Relaxed crystal structures

LiB3O2N2 (P-4m2), relaxed in r2SCAN:
{"group": "P-4m2", "cell": {"a": 2.546, "c": 7.987}, "sites": [["Li", "1a", 0, 0, 0], ["O", "2g", 0, 0.5, 0.1708], ["B", "2f", 0.5, 0.5, 0.2739], ["N", "2g", 0, 0.5, 0.6132], ["B", "1d", 0, 0, 0.5]]}

B3O3N (P63/m), relaxed in r2SCAN:
{"group": "P6_3/m", "cell": {"a": 6.623, "c": 2.516}, "sites": [["B", "6h", 0.1851, 0.7708, 0.25], ["O", "6h", 0.3237, 0.033, 0.25], ["N", "2c", "1/3", "2/3", 0.25]]}

B3O3N (Pmc21), relaxed in r2SCAN:
{"group": "Pmc2_1", "cell": {"a": 5.057, "b": 4.444, "c": 4.157}, "sites": [["B", "4c", 0.242, 0.1682, 0.44], ["B", "2b", 0.5, 0.3301, 0.9469], ["O", "2a", 0, 0.2861, 0.5287], ["O", "4c", 0.2734, 0.1495, 0.0762], ["N", "2b", 0.5, 0.3431, 0.5732]]}

GeB4CO6 (F-43m), relaxed in r2SCAN:
{"group": "F-43m", "cell": {"a": 7.214}, "sites": [["Ge", "4a", 0, 0, 0], ["B", "16e", 0.3744, 0.3744, 0.3744], ["O", "24f", 0.2638, 0, 0], ["C", "4c", 0.25, 0.25, 0.25]]}
